Relaxed surfaces of YMnWO6 (Pna21)

Miller indices refer to the conventional cell with roughly a = 10.9 Å, b = 5.3 Å, c = 7.3 Å. A slab's termination, or an adsorbate's site, needn't be the most stable one. Unless it was free, the lattice is the bulk crystal's, which may come from another functional.

A (310) slab with OH added as an adsorbate (HMn12O73W12Y12, net moment 47 μB), relaxed in r2SCAN with the first 34 atoms held:
110
Lattice="7.2299 0 0 0 19.0565 0 0 0 24.2834" pbc="T T F"
O 0.592 1.084 6.355
O 6.432 12.157 6.538
O 5.337 7.819 6.948
O 3.446 15.063 6.943
O 0.263 15.096 6.968
O 0.222 9.455 7.082
O 3.189 9.383 7.254
O 1.914 17.271 7.255
O 6.983 5.687 7.378
O 3.802 5.76 7.402
Mn 7.168 7.515 7.379
Y 5.546 14.079 7.396
O 1.729 11.767 7.611
O 5.425 16.415 7.572
Mn 0.038 16.81 7.605
O 5.451 1.752 7.745
O 1.8 7.202 7.676
W 3.697 7.681 7.7
Y 5.428 4.121 7.782
W 7.154 11.058 7.791
W 3.534 16.739 7.867
W 0.133 1.221 7.992
Mn 3.503 11.109 8.02
O 0.327 3.177 8.24
Y 1.771 4.97 8.229
Y 1.773 14.016 8.243
Mn 3.662 1.316 8.323
O 5.313 10.612 8.308
O 3.346 3.189 8.405
O 4.046 18.47 8.505
O 6.844 18.535 8.47
O 3.876 12.925 8.735
O 1.859 0.948 8.791
O 6.909 13.079 8.864
O 3.119 15.908 9.366
O 6.704 7.768 9.459
O 4.044 7.873 9.452
O 0.503 15.813 9.473
O 0.258 10.614 9.676
O 5.442 3.798 9.944
O 3.263 10.752 10.046
O 3.118 5.156 10.106
O 6.968 1.489 10.309
O 0.439 5.276 10.289
Mn 0.007 3.321 10.427
Y 5.372 9.728 10.389
O 1.82 13.116 10.378
O 3.961 1.552 10.45
W 3.665 3.47 10.605
Mn 7.194 12.604 10.614
Y 5.45 18.848 10.593
W 3.602 12.595 10.84
O 1.84 2.969 10.925
O 1.784 7.542 10.877
O 5.406 11.998 10.886
O 5.459 16.577 10.859
W 7.207 6.939 10.971
Y 1.835 0.697 11.189
Mn 3.57 6.93 11.156
W 0.055 16.076 11.172
O 0.347 17.995 11.333
O 5.421 6.413 11.413
Y 1.749 9.808 11.393
Mn 3.625 16.225 11.355
O 4.065 14.276 11.464
O 3.354 18.056 11.473
O 6.744 14.389 11.671
O 6.873 8.805 11.765
O 1.829 15.749 11.839
O 3.861 8.912 12.082
O 4.113 3.734 12.306
O 0.438 11.65 12.291
O 6.734 3.638 12.417
O 3.145 11.814 12.4
O 3.287 6.467 12.915
O 0.255 6.619 13.042
O 5.471 18.595 12.994
O 3.225 1.011 13.313
O 0.426 1.075 13.281
O 6.963 16.356 13.379
Y 5.384 5.525 13.538
O 1.686 8.93 13.47
Y 5.394 14.579 13.537
O 3.933 16.368 13.549
Mn 0.045 18.231 13.463
Mn 7.109 8.445 13.762
W 3.746 18.324 13.793
W 7.144 2.806 13.918
O 5.401 12.327 13.906
W 3.532 8.474 13.971
W 0.075 11.862 14.044
Y 1.797 15.432 13.999
O 1.832 17.796 14.038
Mn 3.648 2.735 14.18
O 1.805 3.13 14.21
O 5.341 7.776 14.164
O 3.353 13.846 14.275
Y 1.925 5.466 14.389
Mn 3.593 12.071 14.446
O 0.166 13.767 14.399
O 5.523 2.275 14.527
O 3.843 10.086 14.639
O 6.797 10.182 14.555
O 1.752 11.716 14.695
O 3.872 4.451 14.813
O 7.055 4.483 14.84
O 2.811 7.39 15.24
O 4.204 18.467 15.429
O 3.979 12.225 16.186
H 4.075 11.317 16.506

A (310) slab with O added as an adsorbate (Mn12O73W12Y12, net moment 48 μB), relaxed in r2SCAN with the first 34 atoms held:
109
Lattice="7.2299 0 0 0 19.0565 0 0 0 24.2834" pbc="T T F"
O 0.592 1.084 6.355
O 6.432 12.157 6.538
O 5.337 7.819 6.948
O 3.446 15.063 6.943
O 0.263 15.096 6.968
O 0.222 9.455 7.082
O 3.189 9.383 7.254
O 1.914 17.271 7.255
O 6.983 5.687 7.378
O 3.802 5.76 7.402
Mn 7.168 7.515 7.379
Y 5.546 14.079 7.396
O 1.729 11.767 7.611
O 5.425 16.415 7.572
Mn 0.038 16.81 7.605
O 5.451 1.752 7.745
O 1.8 7.202 7.676
W 3.697 7.681 7.7
Y 5.428 4.121 7.782
W 7.154 11.058 7.791
W 3.534 16.739 7.867
W 0.133 1.221 7.992
Mn 3.503 11.109 8.02
O 0.327 3.177 8.24
Y 1.771 4.97 8.229
Y 1.773 14.016 8.243
Mn 3.662 1.316 8.323
O 5.313 10.612 8.308
O 3.346 3.189 8.405
O 4.046 18.47 8.505
O 6.844 18.535 8.47
O 3.876 12.925 8.735
O 1.859 0.948 8.791
O 6.909 13.079 8.864
O 3.116 15.91 9.366
O 6.711 7.775 9.453
O 4.051 7.872 9.452
O 0.498 15.79 9.494
O 0.258 10.62 9.68
O 5.445 3.804 9.946
O 3.27 10.731 10.012
O 3.122 5.159 10.106
O 6.97 1.493 10.3
O 0.446 5.286 10.286
O 3.964 1.559 10.444
Mn 0.009 3.324 10.426
Y 5.378 9.73 10.386
O 1.807 13.118 10.369
W 3.667 3.47 10.605
Mn 7.185 12.63 10.63
Y 5.455 18.841 10.582
W 3.603 12.611 10.802
O 1.841 2.974 10.924
O 1.796 7.554 10.879
O 5.408 11.999 10.899
O 5.463 16.583 10.862
W 7.218 6.95 10.965
Y 1.833 0.695 11.177
Mn 3.579 6.933 11.153
W 0.054 16.064 11.192
O 0.348 17.99 11.343
O 5.431 6.426 11.412
Y 1.761 9.829 11.391
O 4.05 14.272 11.443
Mn 3.619 16.226 11.363
O 3.353 18.067 11.452
O 6.712 14.405 11.726
O 6.889 8.812 11.763
O 1.812 15.752 11.88
O 3.88 8.917 12.107
O 4.116 3.734 12.307
O 0.425 11.697 12.345
O 3.104 11.752 12.314
O 6.744 3.651 12.419
O 3.296 6.475 12.916
O 0.269 6.622 13.041
O 5.482 18.631 12.966
O 3.238 1.031 13.295
O 0.44 1.095 13.254
Y 5.397 5.518 13.532
O 1.709 8.926 13.481
O 3.941 16.407 13.466
O 6.955 16.392 13.451
Mn 0.047 18.258 13.46
Y 5.401 14.64 13.685
Mn 7.122 8.43 13.758
W 3.762 18.344 13.763
W 7.154 2.809 13.918
W 3.541 8.444 13.982
O 3.259 13.743 14.032
O 1.842 17.841 14.036
W 0.089 11.875 14.099
Y 1.799 15.517 14.084
Mn 3.659 2.735 14.178
O 1.81 3.123 14.247
O 5.35 7.76 14.171
O 5.413 12.362 14.193
Y 1.93 5.451 14.386
Mn 3.57 11.885 14.366
O 0.208 13.785 14.411
O 5.54 2.274 14.536
O 6.796 10.162 14.496
O 3.865 10.043 14.727
O 3.884 4.449 14.808
O 7.064 4.492 14.834
O 1.734 11.684 14.838
O 2.818 7.359 15.241
O 3.572 14.456 15.273
O 4.231 18.467 15.4

A (310) slab with O added as an adsorbate (Mn12O73W12Y12, net moment 46 μB), relaxed in r2SCAN with the first 34 atoms held:
109
Lattice="7.2299 0 0 0 19.0565 0 0 0 24.2834" pbc="T T F"
O 0.592 1.084 6.355
O 6.432 12.157 6.538
O 5.337 7.819 6.948
O 3.446 15.063 6.943
O 0.263 15.096 6.968
O 0.222 9.455 7.082
O 3.189 9.383 7.254
O 1.914 17.271 7.255
O 6.983 5.687 7.378
O 3.802 5.76 7.402
Mn 7.168 7.515 7.379
Y 5.546 14.079 7.396
O 1.729 11.767 7.611
O 5.425 16.415 7.572
Mn 0.038 16.81 7.605
O 5.451 1.752 7.745
O 1.8 7.202 7.676
W 3.697 7.681 7.7
Y 5.428 4.121 7.782
W 7.154 11.058 7.791
W 3.534 16.739 7.867
W 0.133 1.221 7.992
Mn 3.503 11.109 8.02
O 0.327 3.177 8.24
Y 1.771 4.97 8.229
Y 1.773 14.016 8.243
Mn 3.662 1.316 8.323
O 5.313 10.612 8.308
O 3.346 3.189 8.405
O 4.046 18.47 8.505
O 6.844 18.535 8.47
O 3.876 12.925 8.735
O 1.859 0.948 8.791
O 6.909 13.079 8.864
O 6.703 7.764 9.45
O 3.121 15.909 9.367
O 4.046 7.867 9.453
O 0.501 15.816 9.47
O 0.257 10.615 9.681
O 5.44 3.799 9.944
O 3.265 10.735 10.023
O 3.126 5.173 10.124
O 6.968 1.49 10.31
O 0.437 5.274 10.287
Mn 0.008 3.322 10.425
Y 5.372 9.733 10.382
O 1.812 13.117 10.375
O 3.961 1.553 10.454
W 3.667 3.471 10.609
Mn 7.189 12.606 10.622
Y 5.448 18.845 10.594
W 3.59 12.584 10.849
O 1.842 2.972 10.921
O 1.784 7.539 10.871
O 5.407 11.995 10.905
O 5.454 16.575 10.855
W 7.204 6.942 10.965
Y 1.834 0.695 11.19
Mn 3.566 6.936 11.158
W 0.049 16.075 11.168
O 0.342 17.995 11.332
O 5.416 6.413 11.41
Y 1.748 9.827 11.387
Mn 3.623 16.214 11.357
O 4.056 14.268 11.498
O 3.351 18.049 11.478
O 6.735 14.388 11.663
O 6.874 8.796 11.755
O 1.824 15.746 11.832
O 3.86 8.862 12.049
O 4.115 3.727 12.308
O 0.429 11.662 12.329
O 3.11 11.766 12.348
O 6.733 3.633 12.416
O 3.282 6.459 12.908
O 0.254 6.61 13.041
O 5.468 18.584 12.994
O 3.226 1.001 13.323
O 0.425 1.07 13.281
O 6.958 16.349 13.372
Y 5.385 5.523 13.537
O 1.692 8.918 13.452
Y 5.393 14.549 13.528
Mn 0.041 18.223 13.46
O 3.931 16.343 13.552
Mn 7.113 8.429 13.756
W 3.742 18.31 13.791
W 7.144 2.802 13.917
W 3.531 8.479 13.962
Y 1.791 15.42 13.986
O 1.829 17.784 14.034
W 0.095 11.853 14.091
O 5.42 12.338 14.116
Mn 3.648 2.731 14.183
O 1.805 3.128 14.207
O 5.336 7.775 14.152
O 3.343 13.792 14.31
Y 1.922 5.466 14.395
O 0.198 13.781 14.357
O 5.523 2.273 14.529
O 6.808 10.148 14.521
O 3.832 10.11 14.584
Mn 3.622 12.077 14.714
O 3.87 4.45 14.812
O 7.056 4.479 14.838
O 1.739 11.716 14.805
O 2.814 7.399 15.233
O 4.202 18.445 15.427
O 3.917 12.147 16.276

A (310) slab with O2H added as an adsorbate (HMn12O74W12Y12, net moment 47 μB), relaxed in r2SCAN with the first 34 atoms held:
111
Lattice="7.2299 0 0 0 19.0565 0 0 0 24.2834" pbc="T T F"
O 0.592 1.084 6.355
O 6.432 12.157 6.538
O 5.337 7.819 6.948
O 3.446 15.063 6.943
O 0.263 15.096 6.968
O 0.222 9.455 7.082
O 3.189 9.383 7.254
O 1.914 17.271 7.255
O 6.983 5.687 7.378
O 3.802 5.76 7.402
Mn 7.168 7.515 7.379
Y 5.546 14.079 7.396
O 1.729 11.767 7.611
O 5.425 16.415 7.572
Mn 0.038 16.81 7.605
O 5.451 1.752 7.745
O 1.8 7.202 7.676
W 3.697 7.681 7.7
Y 5.428 4.121 7.782
W 7.154 11.058 7.791
W 3.534 16.739 7.867
W 0.133 1.221 7.992
Mn 3.503 11.109 8.02
O 0.327 3.177 8.24
Y 1.771 4.97 8.229
Y 1.773 14.016 8.243
Mn 3.662 1.316 8.323
O 5.313 10.612 8.308
O 3.346 3.189 8.405
O 4.046 18.47 8.505
O 6.844 18.535 8.47
O 3.876 12.925 8.735
O 1.859 0.948 8.791
O 6.909 13.079 8.864
O 3.118 15.908 9.366
O 6.704 7.768 9.454
O 4.044 7.872 9.452
O 0.5 15.813 9.471
O 0.258 10.616 9.677
O 5.443 3.798 9.945
O 3.263 10.753 10.046
O 3.119 5.156 10.107
O 6.968 1.49 10.309
O 0.441 5.276 10.286
Mn 0.008 3.322 10.427
Y 5.372 9.726 10.389
O 1.82 13.115 10.38
O 3.96 1.551 10.45
W 3.666 3.471 10.606
Mn 7.194 12.606 10.615
Y 5.448 18.85 10.593
W 3.6 12.592 10.843
O 1.84 2.97 10.925
O 1.784 7.541 10.877
O 5.408 11.998 10.893
O 5.456 16.577 10.858
W 7.207 6.94 10.967
Y 1.834 0.699 11.19
Mn 3.572 6.929 11.16
W 0.051 16.078 11.17
O 0.344 17.995 11.332
O 5.425 6.411 11.413
Y 1.75 9.804 11.394
Mn 3.62 16.226 11.351
O 4.064 14.276 11.465
O 3.351 18.057 11.473
O 6.743 14.389 11.673
O 6.875 8.802 11.761
O 1.826 15.751 11.834
O 3.864 8.91 12.079
O 4.114 3.732 12.307
O 0.437 11.662 12.303
O 6.735 3.642 12.418
O 3.146 11.81 12.402
O 3.291 6.462 12.916
O 0.259 6.616 13.046
O 5.469 18.596 12.994
O 3.224 1.011 13.315
O 0.426 1.075 13.279
O 6.958 16.356 13.377
Y 5.387 5.525 13.539
O 1.69 8.927 13.466
Y 5.383 14.581 13.527
O 3.93 16.368 13.545
Mn 0.042 18.233 13.461
Mn 7.117 8.431 13.762
W 3.743 18.324 13.792
W 7.147 2.808 13.919
W 3.539 8.48 13.975
O 5.397 12.341 13.992
Y 1.792 15.431 13.991
O 1.829 17.795 14.037
W 0.085 11.856 14.056
Mn 3.651 2.736 14.18
O 1.807 3.13 14.211
O 5.345 7.775 14.161
O 3.338 13.847 14.276
Y 1.93 5.47 14.395
O 0.158 13.77 14.412
O 5.527 2.275 14.528
O 6.803 10.172 14.531
Mn 3.602 12.064 14.469
O 3.843 10.094 14.627
O 1.747 11.72 14.729
O 3.876 4.45 14.815
O 7.058 4.482 14.842
O 2.812 7.395 15.24
O 4.201 18.462 15.429
O 3.899 12.319 16.264
O 4.906 11.49 16.793
H 5.565 12.147 17.064

A (310) slab with O2H added as an adsorbate (HMn12O74W12Y12, net moment 47 μB), relaxed in r2SCAN with the first 34 atoms held:
111
Lattice="7.2299 0 0 0 19.0565 0 0 0 24.2834" pbc="T T F"
O 0.592 1.084 6.355
O 6.432 12.157 6.538
O 5.337 7.819 6.948
O 3.446 15.063 6.943
O 0.263 15.096 6.968
O 0.222 9.455 7.082
O 3.189 9.383 7.254
O 1.914 17.271 7.255
O 6.983 5.687 7.378
O 3.802 5.76 7.402
Mn 7.168 7.515 7.379
Y 5.546 14.079 7.396
O 1.729 11.767 7.611
O 5.425 16.415 7.572
Mn 0.038 16.81 7.605
O 5.451 1.752 7.745
O 1.8 7.202 7.676
W 3.697 7.681 7.7
Y 5.428 4.121 7.782
W 7.154 11.058 7.791
W 3.534 16.739 7.867
W 0.133 1.221 7.992
Mn 3.503 11.109 8.02
O 0.327 3.177 8.24
Y 1.771 4.97 8.229
Y 1.773 14.016 8.243
Mn 3.662 1.316 8.323
O 5.313 10.612 8.308
O 3.346 3.189 8.405
O 4.046 18.47 8.505
O 6.844 18.535 8.47
O 3.876 12.925 8.735
O 1.859 0.948 8.791
O 6.909 13.079 8.864
O 3.116 15.909 9.366
O 6.705 7.768 9.457
O 4.045 7.871 9.452
O 0.492 15.807 9.473
O 0.259 10.615 9.675
O 5.442 3.797 9.945
O 3.265 10.751 10.04
O 3.119 5.155 10.107
O 6.968 1.489 10.309
O 0.44 5.276 10.288
Mn 0.008 3.323 10.427
Y 5.374 9.726 10.389
O 1.821 13.117 10.378
O 3.959 1.55 10.451
W 3.665 3.47 10.607
Mn 7.197 12.608 10.616
Y 5.448 18.852 10.594
W 3.607 12.598 10.831
O 1.84 2.969 10.926
O 1.786 7.54 10.877
O 5.41 11.998 10.884
O 5.451 16.579 10.854
W 7.208 6.941 10.97
Y 1.833 0.697 11.189
Mn 3.573 6.929 11.159
W 0.042 16.075 11.171
O 0.34 17.994 11.335
O 5.425 6.412 11.414
Y 1.754 9.805 11.389
Mn 3.623 16.223 11.356
O 4.065 14.272 11.46
O 3.353 18.056 11.481
O 6.737 14.394 11.689
O 6.876 8.804 11.763
O 1.825 15.755 11.824
O 3.866 8.91 12.078
O 4.114 3.732 12.307
O 0.453 11.654 12.296
O 6.736 3.643 12.418
O 3.145 11.798 12.388
O 3.291 6.464 12.916
O 0.259 6.622 13.047
O 5.469 18.598 12.998
O 3.225 1.012 13.319
O 0.427 1.079 13.278
O 6.957 16.361 13.383
Y 5.387 5.531 13.541
O 1.69 8.933 13.465
Mn 0.043 18.237 13.462
Y 5.395 14.576 13.588
O 3.929 16.367 13.557
Mn 7.117 8.445 13.765
W 3.744 18.325 13.795
W 7.148 2.812 13.919
O 5.408 12.326 13.874
W 3.54 8.483 13.973
W 0.094 11.861 14.048
Y 1.785 15.435 13.972
O 1.828 17.799 14.037
Mn 3.652 2.739 14.18
O 1.808 3.133 14.212
O 5.347 7.781 14.163
O 3.318 13.836 14.22
Y 1.93 5.474 14.393
Mn 3.606 12.069 14.394
O 0.179 13.763 14.403
O 5.528 2.277 14.53
O 3.846 10.096 14.626
O 6.81 10.186 14.553
O 1.771 11.717 14.712
O 3.876 4.453 14.816
O 7.059 4.485 14.842
O 2.815 7.398 15.239
O 4.199 18.459 15.434
O 4.088 12.248 16.157
O 4.867 13.419 16.398
H 4.238 13.949 16.907

A (310) slab with OH added as an adsorbate (HMn12O73W12Y12, net moment 47 μB), relaxed in r2SCAN with the first 34 atoms held:
110
Lattice="7.2299 0 0 0 19.0565 0 0 0 24.2834" pbc="T T F"
O 0.592 1.084 6.355
O 6.432 12.157 6.538
O 5.337 7.819 6.948
O 3.446 15.063 6.943
O 0.263 15.096 6.968
O 0.222 9.455 7.082
O 3.189 9.383 7.254
O 1.914 17.271 7.255
O 6.983 5.687 7.378
O 3.802 5.76 7.402
Mn 7.168 7.515 7.379
Y 5.546 14.079 7.396
O 1.729 11.767 7.611
O 5.425 16.415 7.572
Mn 0.038 16.81 7.605
O 5.451 1.752 7.745
O 1.8 7.202 7.676
W 3.697 7.681 7.7
Y 5.428 4.121 7.782
W 7.154 11.058 7.791
W 3.534 16.739 7.867
W 0.133 1.221 7.992
Mn 3.503 11.109 8.02
O 0.327 3.177 8.24
Y 1.771 4.97 8.229
Y 1.773 14.016 8.243
Mn 3.662 1.316 8.323
O 5.313 10.612 8.308
O 3.346 3.189 8.405
O 4.046 18.47 8.505
O 6.844 18.535 8.47
O 3.876 12.925 8.735
O 1.859 0.948 8.791
O 6.909 13.079 8.864
O 6.73 7.806 9.44
O 4.055 7.87 9.448
O 0.535 15.811 9.435
O 3.128 15.895 9.36
O 0.245 10.8 9.776
O 5.449 3.788 9.938
O 3.252 10.714 10.01
O 3.128 5.147 10.108
O 6.973 1.475 10.3
O 0.451 5.272 10.259
O 3.97 1.533 10.438
Mn 0.015 3.311 10.416
Y 5.348 9.706 10.44
O 1.789 13.08 10.358
W 3.67 3.458 10.595
Y 5.462 18.82 10.57
Mn 7.183 12.521 10.667
W 3.584 12.58 10.78
O 5.484 16.516 10.835
O 1.848 2.953 10.917
W 0.01 6.945 10.945
O 1.803 7.551 10.879
O 5.407 11.985 10.862
W 0.078 16.032 11.138
Y 1.85 0.678 11.178
Mn 3.587 6.933 11.159
Mn 3.641 16.191 11.338
O 0.377 17.944 11.266
O 5.444 6.419 11.385
O 4.057 14.243 11.448
O 3.368 18.017 11.435
Y 1.742 9.888 11.517
O 6.788 14.236 11.484
O 6.9 8.785 11.754
O 1.838 15.686 11.798
O 3.899 8.91 12.111
O 4.129 3.701 12.296
O 0.387 11.696 12.296
O 3.089 11.746 12.284
O 6.748 3.593 12.402
O 3.317 6.425 12.904
O 0.283 6.553 13.002
O 5.491 18.551 12.951
O 0.448 1.018 13.247
O 3.248 0.96 13.285
O 6.974 16.286 13.258
Mn 0.061 18.173 13.403
Y 5.409 5.477 13.499
O 1.741 8.834 13.494
Y 5.407 14.491 13.466
O 3.964 16.329 13.479
Mn 7.141 8.349 13.736
O 5.383 12.294 13.784
W 3.759 18.267 13.756
W 7.169 2.759 13.9
W 3.575 8.433 14.008
Y 1.838 15.346 13.97
O 1.846 17.734 13.99
Mn 3.676 2.683 14.16
O 1.831 3.076 14.183
O 5.371 7.697 14.163
W 0.029 11.855 14.314
Mn 3.611 11.994 14.319
O 0.205 13.793 14.276
Y 1.963 5.421 14.371
O 6.846 10.056 14.366
O 3.418 13.835 14.38
O 5.553 2.217 14.511
O 3.891 10.035 14.706
O 1.796 11.684 14.659
O 3.902 4.395 14.794
O 7.083 4.429 14.819
O 2.87 7.32 15.261
O 4.22 18.397 15.392
O 6.705 12.015 16.148
H 6.414 11.195 16.558

A (310) slab with O added as an adsorbate (Mn12O73W12Y12, net moment 46 μB), relaxed in r2SCAN with the first 34 atoms held:
109
Lattice="7.2299 0 0 0 19.0565 0 0 0 24.2834" pbc="T T F"
O 0.592 1.084 6.355
O 6.432 12.157 6.538
O 5.337 7.819 6.948
O 3.446 15.063 6.943
O 0.263 15.096 6.968
O 0.222 9.455 7.082
O 3.189 9.383 7.254
O 1.914 17.271 7.255
O 6.983 5.687 7.378
O 3.802 5.76 7.402
Mn 7.168 7.515 7.379
Y 5.546 14.079 7.396
O 1.729 11.767 7.611
O 5.425 16.415 7.572
Mn 0.038 16.81 7.605
O 5.451 1.752 7.745
O 1.8 7.202 7.676
W 3.697 7.681 7.7
Y 5.428 4.121 7.782
W 7.154 11.058 7.791
W 3.534 16.739 7.867
W 0.133 1.221 7.992
Mn 3.503 11.109 8.02
O 0.327 3.177 8.24
Y 1.771 4.97 8.229
Y 1.773 14.016 8.243
Mn 3.662 1.316 8.323
O 5.313 10.612 8.308
O 3.346 3.189 8.405
O 4.046 18.47 8.505
O 6.844 18.535 8.47
O 3.876 12.925 8.735
O 1.859 0.948 8.791
O 6.909 13.079 8.864
O 6.733 7.793 9.444
O 4.055 7.87 9.448
O 0.541 15.827 9.418
O 3.172 15.942 9.423
O 0.247 10.773 9.754
O 5.448 3.774 9.939
O 3.253 10.721 10.029
O 3.131 5.137 10.117
O 6.975 1.474 10.288
O 0.452 5.26 10.266
O 1.813 13.081 10.35
O 3.958 1.513 10.44
Mn 0.018 3.327 10.418
Y 5.359 9.713 10.454
Y 5.474 18.825 10.529
W 3.672 3.457 10.6
Mn 7.218 12.463 10.68
W 3.589 12.551 10.791
O 5.447 16.497 10.79
O 1.846 2.946 10.917
O 1.807 7.533 10.886
O 5.411 11.985 10.885
W 0.017 6.953 10.959
Y 1.815 0.686 11.141
W 0.045 16.013 11.119
Mn 3.597 6.942 11.169
O 0.367 17.936 11.231
Mn 3.625 16.158 11.328
O 5.446 6.405 11.389
O 4.072 14.26 11.402
O 3.351 17.974 11.381
O 6.82 14.242 11.48
Y 1.723 9.914 11.557
O 1.872 15.682 11.734
O 6.894 8.763 11.764
O 3.904 8.907 12.127
O 0.432 11.663 12.183
O 4.131 3.679 12.3
O 3.115 11.775 12.327
O 6.748 3.569 12.404
O 3.321 6.404 12.901
O 5.492 18.531 12.874
O 0.282 6.542 13.021
O 3.978 16.256 13.135
O 0.463 0.986 13.241
O 6.97 16.268 13.188
O 3.269 0.932 13.327
Y 5.454 14.366 13.442
Mn 0.067 18.151 13.352
Y 5.417 5.499 13.504
O 1.741 8.826 13.503
W 3.744 18.238 13.649
Mn 7.143 8.37 13.777
W 7.177 2.748 13.904
Y 1.8 15.208 13.925
O 1.877 17.666 13.896
W 3.573 8.433 14.024
O 5.403 12.247 13.998
Mn 3.693 2.694 14.174
O 1.841 3.061 14.165
O 5.364 7.696 14.174
O 0.186 13.806 14.345
Y 1.96 5.432 14.367
Mn 3.583 11.979 14.422
O 3.438 13.851 14.37
O 5.562 2.188 14.512
O 6.864 10.023 14.486
O 3.864 10.024 14.74
O 3.911 4.388 14.8
O 7.084 4.398 14.824
O 1.8 11.722 14.827
W 7.199 11.829 14.767
O 2.865 7.3 15.261
O 4.261 18.112 15.27
O 6.802 11.974 16.412

A (310) slab with O2H added as an adsorbate (HMn12O74W12Y12, net moment 47 μB), relaxed in r2SCAN with the first 34 atoms held:
111
Lattice="7.2299 0 0 0 19.0565 0 0 0 24.2834" pbc="T T F"
O 0.592 1.084 6.355
O 6.432 12.157 6.538
O 5.337 7.819 6.948
O 3.446 15.063 6.943
O 0.263 15.096 6.968
O 0.222 9.455 7.082
O 3.189 9.383 7.254
O 1.914 17.271 7.255
O 6.983 5.687 7.378
O 3.802 5.76 7.402
Mn 7.168 7.515 7.379
Y 5.546 14.079 7.396
O 1.729 11.767 7.611
O 5.425 16.415 7.572
Mn 0.038 16.81 7.605
O 5.451 1.752 7.745
O 1.8 7.202 7.676
W 3.697 7.681 7.7
Y 5.428 4.121 7.782
W 7.154 11.058 7.791
W 3.534 16.739 7.867
W 0.133 1.221 7.992
Mn 3.503 11.109 8.02
O 0.327 3.177 8.24
Y 1.771 4.97 8.229
Y 1.773 14.016 8.243
Mn 3.662 1.316 8.323
O 5.313 10.612 8.308
O 3.346 3.189 8.405
O 4.046 18.47 8.505
O 6.844 18.535 8.47
O 3.876 12.925 8.735
O 1.859 0.948 8.791
O 6.909 13.079 8.864
O 6.726 7.806 9.443
O 4.051 7.87 9.449
O 0.537 15.813 9.434
O 3.128 15.894 9.36
O 0.245 10.8 9.773
O 5.448 3.788 9.938
O 3.252 10.715 10.011
O 3.126 5.146 10.108
O 6.971 1.475 10.299
O 0.448 5.273 10.261
O 3.969 1.534 10.439
Mn 0.013 3.31 10.416
Y 5.346 9.702 10.44
O 1.789 13.078 10.357
W 3.668 3.457 10.595
Y 5.46 18.818 10.572
Mn 7.185 12.525 10.657
W 3.585 12.577 10.784
O 5.482 16.516 10.835
O 1.846 2.953 10.917
W 0.004 6.944 10.949
O 1.799 7.55 10.879
O 5.411 11.984 10.869
W 0.079 16.033 11.137
Y 1.849 0.678 11.179
Mn 3.581 6.931 11.16
Mn 3.639 16.191 11.34
O 0.376 17.945 11.265
O 5.438 6.419 11.386
O 4.056 14.241 11.449
O 3.365 18.016 11.434
Y 1.745 9.876 11.511
O 6.783 14.235 11.47
O 6.896 8.788 11.755
O 1.835 15.684 11.801
O 3.889 8.908 12.11
O 4.125 3.701 12.296
O 0.4 11.692 12.29
O 3.097 11.746 12.289
O 6.744 3.593 12.401
O 3.307 6.422 12.904
O 0.275 6.557 13.004
O 5.487 18.552 12.951
O 0.443 1.018 13.246
O 3.244 0.959 13.285
O 6.968 16.288 13.255
Mn 0.055 18.172 13.402
Y 5.401 5.476 13.502
O 1.726 8.84 13.496
Y 5.409 14.489 13.462
O 3.963 16.328 13.479
Mn 7.125 8.354 13.742
O 5.387 12.288 13.841
W 3.753 18.264 13.757
W 7.164 2.757 13.899
W 3.562 8.432 14.009
Y 1.832 15.337 13.979
O 1.842 17.734 13.989
Mn 3.67 2.681 14.159
O 1.824 3.074 14.187
O 5.359 7.696 14.161
O 0.213 13.79 14.212
W 0.045 11.842 14.273
Mn 3.611 11.995 14.344
Y 1.955 5.42 14.372
O 6.811 10.063 14.371
O 3.424 13.835 14.384
O 5.548 2.216 14.511
O 3.874 10.032 14.704
O 1.801 11.69 14.664
O 3.895 4.393 14.795
O 7.077 4.428 14.818
O 2.857 7.318 15.26
O 4.215 18.394 15.393
O 6.818 12 16.17
O 0.272 13.049 16.877
H 0.128 12.734 17.78
